Relaxed crystal structures

NaHf5Te10 (P-1), relaxed in r2SCAN+rVV10:
{"group": "P-1", "cell": {"a": 6.918, "b": 8.332, "c": 10.04, "alpha": 110.52, "beta": 110.02, "gamma": 90.2}, "sites": [["Na", "1a", 0, 0, 0], ["Hf", "1e", 0.5, 0.5, 0], ["Hf", "2i", 0.0964, 0.7011, 0.2051], ["Hf", "2i", 0.3066, 0.1034, 0.5987], ["Te", "2i", 0.0178, 0.9548, 0.6907], ["Te", "2i", 0.1884, 0.445, 0.703], ["Te", "2i", 0.2162, 0.3627, 0.0984], ["Te", "2i", 0.3895, 0.841, 0.1053], ["Te", "2i", 0.4121, 0.7559, 0.4987]]}

KZr5Te10 (P-1), relaxed in r2SCAN+rVV10:
{"group": "P-1", "cell": {"a": 6.949, "b": 9.38, "c": 10.938, "alpha": 117.62, "beta": 108.35, "gamma": 90.19}, "sites": [["K", "1a", 0, 0, 0], ["Zr", "1e", 0.5, 0.5, 0], ["Zr", "2i", 0.0968, 0.7013, 0.2036], ["Zr", "2i", 0.3049, 0.1024, 0.599], ["Te", "2i", 0.0111, 0.9733, 0.6803], ["Te", "2i", 0.194, 0.4264, 0.7158], ["Te", "2i", 0.2094, 0.3789, 0.0855], ["Te", "2i", 0.3941, 0.8238, 0.1173], ["Te", "2i", 0.4059, 0.7744, 0.4854]]}

KTi5Te10 (P-1), relaxed in r2SCAN+rVV10:
{"group": "P-1", "cell": {"a": 6.588, "b": 9.411, "c": 10.826, "alpha": 120.82, "beta": 107.38, "gamma": 90.25}, "sites": [["K", "1a", 0, 0, 0], ["Ti", "1e", 0.5, 0.5, 0], ["Ti", "2i", 0.0971, 0.7025, 0.2028], ["Ti", "2i", 0.3048, 0.1015, 0.5995], ["Te", "2i", 0.0068, 0.9791, 0.6747], ["Te", "2i", 0.1968, 0.4192, 0.7209], ["Te", "2i", 0.206, 0.3861, 0.0808], ["Te", "2i", 0.3977, 0.8177, 0.122], ["Te", "2i", 0.403, 0.7807, 0.4796]]}

LiZr2Te4 (P2/m), relaxed in r2SCAN+rVV10:
{"group": "P2/m", "cell": {"a": 6.92, "b": 4, "c": 7, "beta": 90.32}, "sites": [["Li", "1a", 0, 0, 0], ["Zr", "1c", 0, 0, 0.5], ["Zr", "1h", 0.5, 0.5, 0.5], ["Te", "2m", 0.3351, 0, 0.2459], ["Te", "2n", 0.8292, 0.5, 0.2444]]}

NaZr5Te10 (P-1), relaxed in r2SCAN+rVV10:
{"group": "P-1", "cell": {"a": 6.952, "b": 8.336, "c": 10.066, "alpha": 110.27, "beta": 110.09, "gamma": 90.17}, "sites": [["Na", "1a", 0, 0, 0], ["Zr", "1e", 0.5, 0.5, 0], ["Zr", "2i", 0.0964, 0.7012, 0.2048], ["Zr", "2i", 0.306, 0.1035, 0.5988], ["Te", "2i", 0.0186, 0.9521, 0.692], ["Te", "2i", 0.187, 0.4475, 0.7018], ["Te", "2i", 0.2175, 0.3608, 0.1002], ["Te", "2i", 0.3896, 0.8435, 0.1042], ["Te", "2i", 0.4127, 0.7538, 0.4997]]}

NaTi5Te10 (P-1), relaxed in r2SCAN+rVV10:
{"group": "P-1", "cell": {"a": 6.602, "b": 8.326, "c": 9.906, "alpha": 113.48, "beta": 109.28, "gamma": 90.27}, "sites": [["Na", "1a", 0, 0, 0], ["Ti", "1e", 0.5, 0.5, 0], ["Ti", "2i", 0.0966, 0.7033, 0.2037], ["Ti", "2i", 0.3061, 0.1024, 0.5993], ["Te", "2i", 0.0144, 0.9588, 0.6855], ["Te", "2i", 0.1895, 0.4386, 0.7075], ["Te", "2i", 0.2146, 0.3702, 0.0955], ["Te", "2i", 0.3938, 0.8359, 0.1094], ["Te", "2i", 0.4098, 0.7614, 0.4933]]}

LiHf5Te10 (P-1), relaxed in r2SCAN+rVV10:
{"group": "P-1", "cell": {"a": 6.89, "b": 7.941, "c": 9.724, "alpha": 107.69, "beta": 110.69, "gamma": 90.11}, "sites": [["Li", "1a", 0, 0, 0], ["Hf", "1e", 0.5, 0.5, 0], ["Hf", "2i", 0.0965, 0.7006, 0.2038], ["Hf", "2i", 0.3061, 0.1019, 0.5995], ["Te", "2i", 0.0198, 0.9452, 0.6984], ["Te", "2i", 0.1852, 0.4533, 0.6976], ["Te", "2i", 0.2188, 0.3504, 0.1039], ["Te", "2i", 0.3834, 0.8514, 0.0981], ["Te", "2i", 0.4157, 0.7463, 0.5033]]}

LiZr5Te10 (P-1), relaxed in r2SCAN+rVV10:
{"group": "P-1", "cell": {"a": 6.92, "b": 7.947, "c": 9.744, "alpha": 107.48, "beta": 110.74, "gamma": 90.1}, "sites": [["Li", "1a", 0, 0, 0], ["Zr", "1e", 0.5, 0.5, 0], ["Zr", "2i", 0.0969, 0.7008, 0.2035], ["Zr", "2i", 0.3054, 0.102, 0.5996], ["Te", "2i", 0.0204, 0.9426, 0.7], ["Te", "2i", 0.1838, 0.4558, 0.6962], ["Te", "2i", 0.2199, 0.3482, 0.1057], ["Te", "2i", 0.3833, 0.8541, 0.0966], ["Te", "2i", 0.4166, 0.7441, 0.5046]]}

KZr5Te10 (P-1), relaxed in LDA:
{"group": "P-1", "cell": {"a": 6.7, "b": 9.446, "c": 10.91, "alpha": 119.97, "beta": 107.73, "gamma": 90.26}, "sites": [["K", "1a", 0, 0, 0], ["Zr", "1e", 0.5, 0.5, 0], ["Zr", "2i", 0.0976, 0.702, 0.2019], ["Zr", "2i", 0.3035, 0.1012, 0.5994], ["Te", "2i", 0.0095, 0.9728, 0.6801], ["Te", "2i", 0.1944, 0.4246, 0.7167], ["Te", "2i", 0.2085, 0.3793, 0.0857], ["Te", "2i", 0.3947, 0.824, 0.1169], ["Te", "2i", 0.4047, 0.7749, 0.4835]]}
